Relaxed structures from a DFT study of Ag on Al's site in InAl7N8 (Cm)

They can include metastable forms and reference structures, such as a clean host or a free molecule. Learned potentials proposed many of the starting structures, and made any amorphous part.

A periodic cell (AgAl27In4N32, charge -2), relaxed in r2SCAN:
64
Lattice="-5.0701 6.3149 5.4776 5.0701 6.3149 -5.4776 -5.1002 6.3149 -5.4806" pbc="T T T"
Al -0.003 11.033 -8.194
N -0.741 9.476 -7.439
Ag -2.44 12.628 -7.401
Al -2.642 9.469 -7.322
N -0.162 12.631 -7.262
Al -2.642 15.792 -7.323
N -3.011 6.315 -5.473
N 1.913 6.316 -5.456
In 5.049 6.316 -5.471
N -3.178 9.477 -5.454
In 0.007 9.479 -5.484
N 2.109 9.51 -5.499
N -3.178 15.784 -5.455
Al -0.035 6.315 -5.447
Al -5.128 9.48 -5.441
Al -5.127 15.782 -5.441
N -3.047 12.631 -5.18
N -0.704 7.783 -4.51
Al -2.561 7.899 -4.547
Al 2.517 7.925 -4.521
N -5.76 8.011 -4.459
N -5.753 10.942 -4.464
Al -2.554 11.047 -4.484
Al -2.554 14.214 -4.483
N -5.752 14.319 -4.464
N -5.76 17.25 -4.458
N -0.661 11.152 -4.445
N 1.743 4.476 -2.884
N 1.743 8.155 -2.883
N -3.151 4.678 -2.753
Al -0.064 4.733 -2.752
Al -0.064 7.897 -2.751
N -3.151 7.953 -2.752
Al -5.074 7.913 -2.717
Al -5.103 11.03 -2.726
N -3.197 11.014 -2.667
Al -0.009 11.065 -2.708
Al -5.103 14.231 -2.726
N -3.197 14.247 -2.667
N -0.773 6.315 -1.986
N -5.811 9.47 -1.961
N -0.728 12.631 -1.957
N -0.607 3.136 -1.797
Al -2.5 3.163 -1.826
Al -2.716 6.315 -1.826
Al -2.499 9.468 -1.826
N -0.606 9.494 -1.797
Al -7.588 12.631 -1.815
N -5.666 12.63 -1.821
Al -2.619 12.63 -1.829
In 0.032 6.315 -0.053
N -2.96 9.436 -0.021
In -5.063 9.467 -0.005
Al -5.071 6.315 0.066
N -3.111 6.316 0.084
Al -7.632 11.046 0.93
Al -2.521 4.74 0.973
N -5.73 7.793 1.031
Al -2.52 7.891 0.974
Al -2.553 11.022 0.955
N -5.774 11.163 0.967
N -3.168 4.792 2.783
N -3.168 7.84 2.784
Al -5.079 7.882 2.768

A periodic cell (AgAl27In4N32, atomic moments summing to 1.5 μB), relaxed in r2SCAN:
64
Lattice="-5.0701 6.3149 5.4776 5.0701 6.3149 -5.4776 -5.1002 6.3149 -5.4806" pbc="T T T"
Al -0.005 11.012 -8.208
N -0.744 9.479 -7.44
Al -2.628 9.45 -7.302
Ag -2.515 12.634 -7.31
Al -2.629 15.811 -7.304
N -0.337 12.629 -7.246
Al -0.043 6.315 -5.452
N 1.911 6.315 -5.459
N -3.177 9.479 -5.452
In 0.002 9.475 -5.489
N 2.107 9.502 -5.489
N -3.176 15.782 -5.453
Al -5.127 9.479 -5.443
Al -5.126 15.783 -5.442
N -3.008 12.63 -5.201
Al 2.533 7.914 -4.571
N -0.701 7.784 -4.503
Al -2.564 7.89 -4.546
N -5.759 8.004 -4.463
N -5.748 10.945 -4.468
Al -2.535 11.014 -4.463
Al -2.535 14.246 -4.462
N -5.747 14.316 -4.468
N -5.759 17.257 -4.462
N -0.657 11.147 -4.448
N 1.783 4.559 -2.866
N 1.78 8.073 -2.867
Al -0.081 4.736 -2.757
Al -0.083 7.897 -2.758
N -3.166 4.712 -2.733
Al -5.078 7.932 -2.73
N -3.168 7.917 -2.731
Al -5.107 11.033 -2.723
N -3.198 11.013 -2.675
Al -0.016 11.068 -2.709
Al -5.107 14.228 -2.723
N -3.198 14.249 -2.675
N -0.724 6.316 -1.975
N -5.815 9.467 -1.964
N -0.73 12.631 -1.961
Al -2.503 3.168 -1.821
N -0.595 3.151 -1.809
Al -2.626 6.314 -1.822
Al -2.504 9.463 -1.824
N -0.596 9.481 -1.808
Al -7.585 12.631 -1.822
N -5.669 12.63 -1.823
Al -2.618 12.631 -1.832
N -3.123 6.317 0.049
In 0.021 6.315 -0.025
N -2.963 9.443 -0.014
In -5.068 9.471 -0.011
N -8.073 12.631 -0.004
In -0.006 12.63 -0.008
Al -5.065 6.314 0.097
Al -2.537 11.031 0.905
Al -7.633 11.056 0.93
Al -2.522 4.741 0.96
N -5.727 7.797 1.027
Al -2.522 7.891 0.962
N -5.77 11.161 0.975
N -3.173 4.774 2.766
Al -5.086 7.879 2.767
N -3.174 7.859 2.767

A periodic cell (AgAl27In4N32, charge +2, atomic moments summing to 1.4 μB), relaxed in r2SCAN:
64
Lattice="-5.0701 6.3149 5.4776 5.0701 6.3149 -5.4776 -5.1002 6.3149 -5.4806" pbc="T T T"
Al -0.02 11.061 -8.163
N -3.067 11.033 -7.477
N -0.68 9.468 -7.389
N -0.37 12.663 -7.24
Al -2.476 9.236 -7.066
Ag -2.454 12.927 -6.599
In -5.092 6.361 -5.46
N -2.997 6.354 -5.472
N 1.917 6.369 -5.477
In -4.885 12.665 -5.495
Al -0.045 6.347 -5.439
Al -5.129 9.497 -5.414
In 0.051 9.502 -5.417
N 2.141 9.517 -5.42
Al -5.132 15.81 -5.432
N -3.195 15.854 -5.446
N -3.166 9.407 -5.335
Al 2.557 7.917 -4.49
N -5.682 11.01 -4.473
N -5.703 14.318 -4.466
Al -2.537 7.845 -4.436
N -0.665 7.804 -4.444
N -5.753 8.034 -4.436
Al -2.523 10.876 -4.378
N -0.711 11.207 -4.449
Al -2.535 14.443 -4.408
N -5.761 17.283 -4.434
N 1.569 4.82 -3.129
Al -0.382 4.798 -2.75
N -3.147 4.731 -2.695
Al -5.089 7.942 -2.699
N -3.174 7.938 -2.673
Al -0.065 7.908 -2.682
N 1.814 8.066 -2.749
Al -5.104 11.069 -2.704
N -3.187 11.055 -2.662
Al -0.014 11.108 -2.687
Al -5.088 14.227 -2.716
N -3.185 14.264 -2.683
N -0.763 6.364 -1.892
N -5.803 9.508 -1.949
N -0.712 12.669 -1.941
Al -2.517 3.182 -1.764
N -0.599 3.186 -1.797
Al -2.662 6.355 -1.751
Al -2.501 9.467 -1.798
N -0.601 9.523 -1.791
Al -7.684 9.552 -1.817
Al -7.58 12.633 -1.814
N -5.664 12.659 -1.805
Al -2.59 12.674 -1.833
In -5.067 9.499 -0.004
N -2.957 9.463 0.016
Al -5.025 6.344 0.09
N -3.122 6.348 0.112
Al -2.471 11.095 0.724
Al -7.676 11.108 0.939
N -5.827 11.187 0.947
Al -2.472 4.786 0.987
N -5.773 7.809 1.029
Al -2.481 7.912 0.994
N -3.171 4.804 2.772
Al -5.082 7.912 2.788
N -3.158 7.908 2.804

A periodic cell (AgAl27In4N32, charge -1, atomic moments summing to 0.8 μB), relaxed in r2SCAN:
64
Lattice="-5.0701 6.3149 5.4776 5.0701 6.3149 -5.4776 -5.1002 6.3149 -5.4806" pbc="T T T"
Al -0.017 11.017 -8.196
N -0.743 9.472 -7.437
Al -2.641 9.456 -7.326
Ag -2.498 12.632 -7.304
Al -2.641 15.806 -7.325
N -0.314 12.632 -7.244
N -3.012 6.316 -5.478
N 1.91 6.317 -5.451
In 5.05 6.316 -5.478
N -3.178 9.474 -5.455
In 0.008 9.471 -5.486
N 2.11 9.511 -5.499
N -3.178 15.786 -5.454
Al -0.041 6.316 -5.446
Al -5.13 9.477 -5.441
Al -5.13 15.785 -5.441
N -3.013 12.631 -5.176
N -0.707 7.784 -4.501
Al -2.568 7.891 -4.546
Al 2.518 7.929 -4.537
N -5.762 8.008 -4.457
N -5.747 10.948 -4.468
Al -2.537 11.014 -4.47
Al -2.537 14.247 -4.468
N -5.747 14.313 -4.468
N -5.762 17.254 -4.457
N -0.656 11.147 -4.447
N 1.773 4.502 -2.873
N 1.774 8.13 -2.873
Al -0.047 4.724 -2.759
Al -0.047 7.908 -2.759
N -3.17 4.712 -2.735
Al -5.088 7.93 -2.719
N -3.17 7.921 -2.734
Al -5.107 11.035 -2.723
N -3.198 11.014 -2.675
Al -0.01 11.066 -2.707
Al -5.107 14.227 -2.722
N -3.198 14.247 -2.673
N -0.723 6.316 -1.986
N -5.813 9.476 -1.959
N -0.732 12.63 -1.959
N -0.604 3.145 -1.803
Al -2.504 3.17 -1.824
Al -2.627 6.316 -1.825
Al -2.505 9.463 -1.823
N -0.604 9.487 -1.802
Al -7.589 12.631 -1.82
N -5.668 12.631 -1.819
Al -2.62 12.63 -1.824
In 0.028 6.315 -0.038
N -2.96 9.435 -0.021
In -5.062 9.476 -0.008
Al -5.067 6.316 0.091
N -3.121 6.316 0.05
Al -2.552 11.019 0.94
Al -7.638 11.056 0.932
Al -2.524 4.742 0.967
N -5.726 7.799 1.03
Al -2.523 7.89 0.968
N -5.777 11.163 0.976
N -3.171 4.793 2.773
N -3.171 7.839 2.774
Al -5.081 7.88 2.771

A periodic cell (AgAl27In4N32, charge +1, atomic moments summing to 2.2 μB), relaxed in r2SCAN:
64
Lattice="-5.0701 6.3149 5.4776 5.0701 6.3149 -5.4776 -5.1002 6.3149 -5.4806" pbc="T T T"
Al 0.007 10.995 -8.222
N -0.739 9.477 -7.439
Al -2.615 9.411 -7.285
Ag -2.513 12.63 -7.337
N -0.349 12.63 -7.277
Al -2.615 15.85 -7.285
N -2.988 6.316 -5.477
N -3.176 9.471 -5.45
In 0 9.477 -5.487
N 2.103 9.494 -5.486
Al -0.043 6.315 -5.449
N 1.911 6.316 -5.447
Al -5.128 9.471 -5.443
Al -5.128 15.79 -5.443
N -3.176 15.79 -5.45
N -3.052 12.63 -5.252
Al 2.546 7.912 -4.581
N -0.683 7.788 -4.489
Al -2.554 7.887 -4.54
N -5.756 7.998 -4.464
N -5.754 10.934 -4.463
Al -2.537 10.998 -4.476
N -0.668 11.155 -4.459
N -5.754 14.327 -4.463
Al -2.537 14.262 -4.476
N -5.756 17.263 -4.464
N 1.799 4.549 -2.831
N 1.799 8.082 -2.831
N -3.161 4.711 -2.726
Al -0.096 4.728 -2.738
N -3.161 7.92 -2.726
Al -0.096 7.903 -2.738
Al -5.063 7.952 -2.744
Al -5.11 11.039 -2.72
N -3.199 11.027 -2.69
Al -0.024 11.075 -2.714
Al -5.11 14.222 -2.72
N -3.199 14.234 -2.691
N -0.711 6.315 -1.969
N -5.81 9.469 -1.961
N -0.732 12.63 -1.957
N -0.595 3.144 -1.808
Al -2.505 3.158 -1.823
Al -2.615 6.316 -1.829
Al -2.505 9.473 -1.823
N -0.595 9.486 -1.808
Al -7.586 12.63 -1.822
N -5.671 12.63 -1.82
Al -2.615 12.631 -1.826
N -3.13 6.316 0.036
In -0.039 6.315 -0.005
In -5.07 9.469 -0.009
N -2.967 9.452 -0.008
Al -5.063 6.315 0.097
Al -2.525 11.034 0.897
Al -7.624 11.059 0.937
Al -2.529 4.737 0.958
N -5.738 7.791 1.018
Al -2.529 7.894 0.958
N -5.753 11.158 0.989
N -3.18 4.776 2.759
Al -5.094 7.87 2.763
N -3.18 7.855 2.759
In -5.061 6.316 5.463

A periodic cell (AgAl27In4N32, charge -2), relaxed in r2SCAN:
64
Lattice="-5.0701 6.3149 5.4776 5.0701 6.3149 -5.4776 -5.1002 6.3149 -5.4806" pbc="T T T"
Al -0.036 11.038 -8.204
N -0.752 9.472 -7.459
Al -2.654 9.508 -7.332
Al -2.523 12.622 -7.281
N -0.625 12.598 -7.277
Al -2.633 15.796 -7.277
N -3.324 9.774 -5.636
In -5.043 6.364 -5.47
In -0.049 9.469 -5.492
N 2.101 9.483 -5.499
In -5.083 12.612 -5.476
N -2.984 12.671 -5.453
Al -0.037 12.619 -5.439
N -3.182 15.748 -5.429
Al -5.12 15.793 -5.431
N -0.239 7.738 -4.463
Al 2.445 7.883 -4.523
N -5.806 8.022 -4.455
Ag -2.506 8.014 -4.471
N -5.791 10.952 -4.452
Al -2.575 11.06 -4.543
N -0.691 11.161 -4.463
Al -2.545 14.213 -4.517
N -5.76 14.312 -4.469
N -5.736 17.272 -4.468
N 1.888 4.794 -2.76
N -3.194 4.721 -2.714
Al -0.023 4.762 -2.739
Al -5.142 7.916 -2.694
Al 0.029 7.867 -2.698
N 1.945 7.875 -2.65
Al -5.109 11.029 -2.729
N -3.194 11.029 -2.716
Al -0.024 11.059 -2.723
Al -5.112 14.22 -2.726
N -3.196 14.222 -2.714
N -3.332 7.916 -2.359
N -0.713 12.63 -1.967
N -0.616 3.155 -1.852
N -0.729 6.313 -1.947
N -5.833 9.501 -1.942
Al -7.594 12.598 -1.86
Al -2.518 3.16 -1.835
Al -2.628 6.321 -1.795
Al -2.513 9.46 -1.801
N -0.579 9.466 -1.802
N -5.661 12.625 -1.839
Al -2.591 12.619 -1.84
N -8.083 12.394 -0.142
Al -0.056 3.182 0.022
In -5.038 9.46 -0.017
Al -5.067 12.589 0.012
N -3.104 12.586 -0.018
N -3.163 6.288 0.073
N -2.938 9.493 0.056
Al -7.617 11.029 0.941
Al -2.503 11.071 0.948
Al -2.554 4.711 0.952
N -5.735 7.782 1.005
Al -2.538 7.888 0.957
N -5.736 11.136 1
N -3.196 4.716 2.728
Al -5.092 7.875 2.751
N -3.18 7.877 2.76

A periodic cell (AgAl27In4N32), relaxed in r2SCAN:
64
Lattice="-5.0701 6.3149 5.4776 5.0701 6.3149 -5.4776 -5.1002 6.3149 -5.4806" pbc="T T T"
Al -0.037 11.036 -8.189
N -0.753 9.465 -7.43
Al -2.656 9.49 -7.331
Al -2.522 12.624 -7.291
N -0.607 12.621 -7.281
Al -2.634 15.794 -7.293
N -3.332 9.687 -5.579
In -5.054 6.339 -5.479
In -0.046 9.426 -5.469
N 2.075 9.45 -5.475
In -5.098 12.61 -5.454
N -2.993 12.654 -5.467
Al -0.051 12.608 -5.431
Al -5.121 15.79 -5.425
N -3.178 15.769 -5.442
Ag -2.519 7.931 -4.537
Al 2.525 7.875 -4.515
N -5.758 8.007 -4.455
N -5.812 10.941 -4.452
Al -2.582 11.069 -4.523
N -0.698 11.127 -4.462
Al -2.55 14.208 -4.515
N -5.762 14.317 -4.462
N -5.733 17.273 -4.461
N -0.453 7.651 -4.409
N -3.193 4.729 -2.712
Al -0.024 4.748 -2.718
N 1.891 4.779 -2.731
Al -5.126 7.923 -2.693
N 1.916 7.874 -2.692
Al -5.11 11.018 -2.732
N -3.194 11.034 -2.708
Al -0.031 11.056 -2.718
Al -5.107 14.222 -2.724
N -3.198 14.223 -2.715
Al 0.012 7.849 -2.638
N -3.249 7.954 -2.451
N -0.715 12.622 -1.953
N -0.73 6.295 -1.926
N -5.827 9.485 -1.944
Al -7.571 12.607 -1.919
N -0.627 3.149 -1.835
Al -2.531 3.152 -1.833
Al -2.615 6.313 -1.788
Al -2.498 9.502 -1.769
N -0.578 9.465 -1.797
N -5.653 12.619 -1.837
Al -2.602 12.631 -1.832
N -8.028 12.445 -0.153
Al -0.089 3.183 0.018
In -5.054 9.429 -0.008
Al -5.064 12.535 0.002
N -3.13 12.614 0.011
N -3.177 6.297 0.058
N -2.95 9.496 0.058
Al -2.573 4.715 0.952
N -5.747 7.762 1.018
Al -2.539 7.893 0.953
Al -7.591 11.008 0.965
N -5.726 11.114 1.012
Al -2.513 11.069 0.966
N -3.199 4.73 2.741
Al -5.1 7.87 2.758
N -3.182 7.876 2.756

A periodic cell (AgAl27In4N32, atomic moments summing to 1.5 μB), relaxed in r2SCAN:
64
Lattice="-5.0701 6.3149 5.4776 5.0701 6.3149 -5.4776 -5.1002 6.3149 -5.4806" pbc="T T T"
Al -0.034 11.043 -8.202
N -0.738 9.473 -7.446
Al -2.624 9.486 -7.348
Al -2.526 12.63 -7.291
N -0.618 12.618 -7.282
Al -2.642 15.797 -7.296
N -3.271 9.694 -5.557
In -5.061 6.327 -5.484
N 1.938 6.305 -5.462
In -0.001 9.491 -5.5
N 2.114 9.467 -5.485
N -2.993 12.651 -5.465
Al -0.041 12.627 -5.436
Al -5.126 15.79 -5.432
N -3.183 15.755 -5.445
N -0.435 7.742 -4.486
Ag -2.581 7.884 -4.498
Al 2.529 7.887 -4.525
N -5.748 8.008 -4.456
N -5.78 10.953 -4.462
Al -2.554 11.096 -4.501
N -0.681 11.154 -4.464
Al -2.55 14.208 -4.52
N -5.762 14.32 -4.465
N -5.744 17.271 -4.465
N -3.188 4.727 -2.716
Al -0.023 4.761 -2.731
N 1.89 4.778 -2.718
Al -5.147 7.925 -2.682
Al 0.001 7.875 -2.685
N 1.911 7.876 -2.702
Al -5.107 11.028 -2.731
N -3.19 11.04 -2.702
Al -0.023 11.067 -2.722
Al -5.101 14.224 -2.729
N -3.188 14.23 -2.714
N -3.292 7.956 -2.433
N -0.734 6.317 -1.957
N -0.716 12.631 -1.957
N -5.838 9.497 -1.947
Al -7.571 12.596 -1.904
Al -2.509 3.16 -1.837
N -0.596 3.16 -1.831
Al -2.621 6.314 -1.792
Al -2.504 9.504 -1.769
N -0.583 9.474 -1.809
N -5.655 12.626 -1.844
Al -2.601 12.637 -1.826
N -8.051 12.407 -0.149
Al -0.082 3.181 0.028
In -0.001 6.317 -0.001
In -5.055 9.451 -0.015
Al -5.076 12.57 -0.007
N -3.166 6.305 0.057
N -2.953 9.5 0.06
Al -2.547 4.723 0.948
N -5.743 7.778 1.014
Al -2.537 7.899 0.957
Al -7.6 10.995 0.953
N -5.729 11.137 1.005
Al -2.519 11.073 0.968
N -3.193 4.728 2.727
Al -5.092 7.875 2.754
N -3.176 7.874 2.766

A periodic cell (AgAl27In4N32, charge +2), relaxed in r2SCAN:
64
Lattice="-5.0701 6.3149 5.4776 5.0701 6.3149 -5.4776 -5.1002 6.3149 -5.4806" pbc="T T T"
Al -0.033 11.042 -8.198
N -0.734 9.47 -7.432
Al -2.616 9.48 -7.345
Al -2.525 12.632 -7.296
N -0.605 12.63 -7.285
Al -2.643 15.801 -7.304
In -5.068 6.322 -5.478
N 1.929 6.312 -5.452
In 0.002 9.489 -5.493
N 2.102 9.466 -5.473
N -3.268 9.667 -5.507
N -2.996 12.643 -5.472
N -3.182 15.758 -5.453
Al -0.042 12.628 -5.437
Al -5.125 15.787 -5.436
Ag -2.586 7.871 -4.557
N -0.553 7.696 -4.489
Al 2.537 7.883 -4.525
N -5.737 8.009 -4.46
N -5.793 10.959 -4.461
Al -2.546 11.113 -4.479
N -0.674 11.147 -4.457
Al -2.551 14.207 -4.512
N -5.76 14.324 -4.464
N -5.739 17.271 -4.466
N -3.188 4.726 -2.717
Al -0.015 4.757 -2.721
N 1.897 4.774 -2.711
Al -5.161 7.93 -2.686
Al -0.01 7.879 -2.662
N 1.893 7.878 -2.718
Al -5.105 11.033 -2.735
N -3.189 11.05 -2.698
Al -0.018 11.07 -2.714
Al -5.093 14.228 -2.732
N -3.183 14.233 -2.708
N -3.264 7.972 -2.507
N -0.732 6.315 -1.959
N -5.837 9.498 -1.954
Al -7.549 12.607 -1.929
N -0.704 12.635 -1.944
Al -2.511 3.158 -1.833
N -0.591 3.162 -1.821
Al -2.61 6.297 -1.801
Al -2.493 9.535 -1.772
N -0.583 9.477 -1.812
N -5.648 12.63 -1.846
Al -2.602 12.646 -1.821
N -8.015 12.424 -0.13
Al -0.102 3.195 0.029
N -3.169 6.326 0.04
In -0.006 6.324 0.002
In -5.062 9.434 -0.016
N -2.96 9.494 0.044
Al -5.067 12.534 -0.033
Al -2.559 4.739 0.949
N -5.75 7.775 1.021
Al -2.533 7.907 0.959
Al -7.589 10.957 0.977
N -5.724 11.127 1.007
Al -2.525 11.065 0.966
N -3.19 4.743 2.74
Al -5.087 7.879 2.759
N -3.172 7.877 2.774

A periodic cell (AgAl27In4N32, charge -1, atomic moments summing to 0.8 μB), relaxed in r2SCAN:
64
Lattice="-5.0701 6.3149 5.4776 5.0701 6.3149 -5.4776 -5.1002 6.3149 -5.4806" pbc="T T T"
Al -0.035 11.037 -8.202
N -0.748 9.468 -7.452
Al -2.65 9.507 -7.334
Al -2.525 12.625 -7.295
N -0.619 12.608 -7.284
Al -2.636 15.792 -7.293
N -3.307 9.74 -5.615
In -5.047 6.345 -5.481
In -0.044 9.453 -5.492
N 2.088 9.463 -5.487
In -5.085 12.611 -5.471
N -2.984 12.672 -5.467
Al -0.041 12.613 -5.439
Al -5.122 15.787 -5.436
N -3.181 15.754 -5.443
N -0.391 7.703 -4.454
Ag -2.546 7.923 -4.523
Al 2.519 7.885 -4.528
N -5.757 8.016 -4.456
N -5.797 10.946 -4.457
Al -2.578 11.072 -4.543
N -0.693 11.144 -4.468
Al -2.544 14.212 -4.52
N -5.76 14.312 -4.47
N -5.732 17.271 -4.472
N 1.892 4.79 -2.756
N -3.191 4.72 -2.713
Al -0.019 4.751 -2.732
Al -5.122 7.918 -2.686
Al 0.012 7.854 -2.679
N 1.923 7.875 -2.694
Al -5.108 11.022 -2.734
N -3.191 11.031 -2.716
Al -0.031 11.057 -2.725
Al -5.106 14.221 -2.73
N -3.193 14.222 -2.718
N -3.287 7.927 -2.401
N -0.713 12.626 -1.961
N -0.728 6.3 -1.942
N -5.833 9.492 -1.946
Al -7.579 12.6 -1.897
Al -2.519 3.153 -1.834
N -0.615 3.151 -1.841
Al -2.621 6.316 -1.79
Al -2.509 9.476 -1.788
N -0.58 9.462 -1.809
N -5.656 12.622 -1.843
Al -2.597 12.625 -1.839
N -8.051 12.393 -0.151
Al -0.048 3.189 0.017
In -5.044 9.443 -0.018
Al -5.067 12.563 0.001
N -3.119 12.611 -0.001
N -3.167 6.287 0.067
N -2.943 9.495 0.054
Al -2.56 4.711 0.951
N -5.736 7.772 1.009
Al -2.537 7.89 0.954
Al -7.599 11.002 0.956
N -5.728 11.125 1.002
Al -2.507 11.07 0.951
N -3.2 4.722 2.733
Al -5.093 7.873 2.752
N -3.177 7.877 2.759

A periodic cell (AgAl27In4N32, charge +1, atomic moments summing to 0.7 μB), relaxed in r2SCAN:
64
Lattice="-5.0701 6.3149 5.4776 5.0701 6.3149 -5.4776 -5.1002 6.3149 -5.4806" pbc="T T T"
Al -0.035 11.042 -8.196
Al -2.614 9.476 -7.361
N -0.732 9.468 -7.441
Al -2.531 12.627 -7.291
N -0.612 12.621 -7.278
Al -2.642 15.789 -7.297
N -3.261 9.67 -5.557
N 1.92 6.313 -5.452
In -0.015 9.473 -5.49
N 2.1 9.457 -5.474
In -5.102 12.627 -5.471
N -2.996 12.639 -5.466
Al -0.044 12.62 -5.429
Al -5.128 15.783 -5.429
N -3.186 15.754 -5.448
N -0.551 7.728 -4.465
Ag -2.636 7.783 -4.463
Al 2.538 7.882 -4.521
N -5.723 7.999 -4.454
N -5.78 10.941 -4.459
Al -2.545 11.095 -4.489
N -0.677 11.142 -4.459
Al -2.546 14.2 -4.515
N -5.763 14.317 -4.461
N -5.747 17.266 -4.462
N -3.189 4.727 -2.714
Al -0.023 4.757 -2.72
N 1.891 4.771 -2.71
Al -5.151 7.92 -2.672
Al -0.014 7.867 -2.662
N 1.895 7.873 -2.712
Al -5.106 11.02 -2.726
N -3.191 11.037 -2.698
Al -0.022 11.061 -2.719
Al -5.095 14.224 -2.729
N -3.186 14.229 -2.715
N -3.258 7.956 -2.435
N -0.719 12.626 -1.956
N -0.733 6.309 -1.944
N -5.834 9.486 -1.944
Al -7.56 12.6 -1.939
Al -2.513 3.152 -1.83
N -0.595 3.156 -1.824
Al -2.609 6.291 -1.767
Al -2.492 9.52 -1.756
N -0.581 9.473 -1.802
N -5.652 12.624 -1.842
Al -2.61 12.64 -1.825
N -8.043 12.398 -0.168
Al -0.087 3.178 0.023
In -5.062 9.443 -0.005
In -10.155 12.622 -0.017
Al -5.091 12.556 -0.007
N -3.17 6.301 0.063
N -2.958 9.497 0.059
Al -2.552 4.718 0.951
N -5.744 7.771 1.019
Al -2.537 7.898 0.957
Al -7.589 10.965 0.97
N -5.73 11.132 1.013
Al -2.533 11.066 0.973
N -3.19 4.727 2.738
Al -5.092 7.873 2.756
N -3.176 7.871 2.764

A periodic cell (AgAl27In4N32, charge +1, atomic moments summing to 2.2 μB), relaxed in r2SCAN:
64
Lattice="-5.0701 6.3149 5.4776 5.0701 6.3149 -5.4776 -5.1002 6.3149 -5.4806" pbc="T T T"
Al -0.04 11.029 -8.198
Al -2.618 9.486 -7.369
N -0.739 9.462 -7.439
Al -2.527 12.621 -7.294
N -0.614 12.608 -7.279
Al -2.633 15.785 -7.291
N -3.268 9.693 -5.573
N 1.932 6.301 -5.457
In 0.013 9.495 -5.504
N 2.119 9.463 -5.471
In -5.1 12.627 -5.472
N -2.994 12.647 -5.47
Al -0.045 12.622 -5.43
Al -5.131 15.777 -5.427
N -3.185 15.762 -5.444
N -0.466 7.752 -4.467
Ag -2.59 7.936 -4.513
Al 2.534 7.883 -4.52
N -5.735 8 -4.461
N -5.778 10.947 -4.456
Al -2.542 11.109 -4.497
N -0.675 11.145 -4.459
Al -2.55 14.205 -4.513
N -5.766 14.311 -4.459
N -5.759 17.25 -4.459
N -3.195 4.707 -2.703
Al -0.023 4.752 -2.724
N 1.887 4.77 -2.723
Al -5.175 7.9 -2.686
Al 0.012 7.868 -2.665
N 1.915 7.871 -2.703
Al -5.11 11.021 -2.723
N -3.192 11.024 -2.707
Al -0.021 11.058 -2.717
Al -5.102 14.216 -2.725
N -3.193 14.219 -2.712
N -3.272 7.909 -2.46
N -0.726 6.308 -1.95
N -0.724 12.62 -1.963
N -5.823 9.478 -1.945
Al -7.57 12.607 -1.895
Al -2.51 3.14 -1.829
N -0.599 3.152 -1.83
Al -2.6 6.26 -1.772
Al -2.489 9.512 -1.768
N -0.583 9.465 -1.806
N -5.662 12.62 -1.825
Al -2.609 12.63 -1.829
N -8.094 12.42 -0.104
Al -0.101 3.18 0.02
In -5.077 9.45 0.002
N -2.97 9.473 0.042
Al -5.076 12.563 0.002
In -0.022 12.617 -0.008
N -3.169 6.3 0.057
Al -2.547 4.724 0.964
N -5.747 7.772 1.018
Al -2.539 7.885 0.962
Al -7.602 10.979 0.987
N -5.739 11.142 1.014
Al -2.533 11.054 0.963
N -3.186 4.729 2.757
Al -5.096 7.868 2.756
N -3.178 7.87 2.773

A periodic cell (AgAl27In4N32, charge -2), relaxed in r2SCAN:
64
Lattice="-5.0701 6.3149 5.4776 5.0701 6.3149 -5.4776 -5.1002 6.3149 -5.4806" pbc="T T T"
Al -0.045 11.005 -8.186
N -0.745 9.42 -7.466
Al -2.621 9.474 -7.322
Al -2.526 12.61 -7.286
Al -2.684 15.809 -7.295
N -0.718 12.309 -7.106
N -2.961 6.318 -5.48
N 1.896 6.297 -5.462
N -3.159 9.476 -5.466
In -0.036 9.515 -5.515
N 2.057 9.51 -5.485
In -5.082 6.347 -5.441
N -3.013 12.638 -5.438
Al -0.051 12.591 -5.419
Al -5.123 15.803 -5.419
N -3.2 15.787 -5.415
N -0.604 7.786 -4.521
Al -2.486 7.898 -4.537
Al 2.496 7.908 -4.535
N -5.755 10.957 -4.481
Al -2.56 11.055 -4.513
Al -2.551 14.211 -4.52
N -5.768 14.324 -4.471
N -5.765 17.264 -4.458
N -0.697 11.14 -4.405
N -3.186 4.721 -2.721
Al -0.011 4.744 -2.75
N 1.882 4.737 -2.73
N -2.773 7.93 -2.723
Al -0.075 7.873 -2.729
N 1.864 7.872 -2.703
N -3.192 11.041 -2.702
Al -5.118 11.057 -2.726
Al -0.022 11.085 -2.696
Al -5.097 14.217 -2.737
N -3.183 14.23 -2.708
Ag -4.99 7.84 -2.627
N -0.678 6.274 -1.953
N -0.586 3.175 -1.854
N -5.972 9.747 -1.857
N -0.721 12.632 -1.948
Al -2.501 3.169 -1.821
Al -2.574 6.322 -1.837
Al -2.451 9.489 -1.82
N -0.526 9.505 -1.778
Al -7.584 12.626 -1.837
Al -2.6 12.634 -1.815
N -5.668 12.671 -1.839
In -5.079 9.438 -0.066
Al -0.027 3.17 0.012
N -3.151 6.317 0.029
In 0 6.326 -0.009
N -2.959 9.479 0.007
Al -5.103 12.613 0.008
N -0.781 1.731 0.77
Al -2.544 7.898 0.947
Al -7.602 11.053 0.949
Al -2.537 4.737 0.958
N -5.745 7.774 1.017
Al -2.543 11.057 0.954
N -5.732 11.155 1.002
N -3.211 4.788 2.745
Al -5.102 7.877 2.76
N -3.186 7.877 2.758
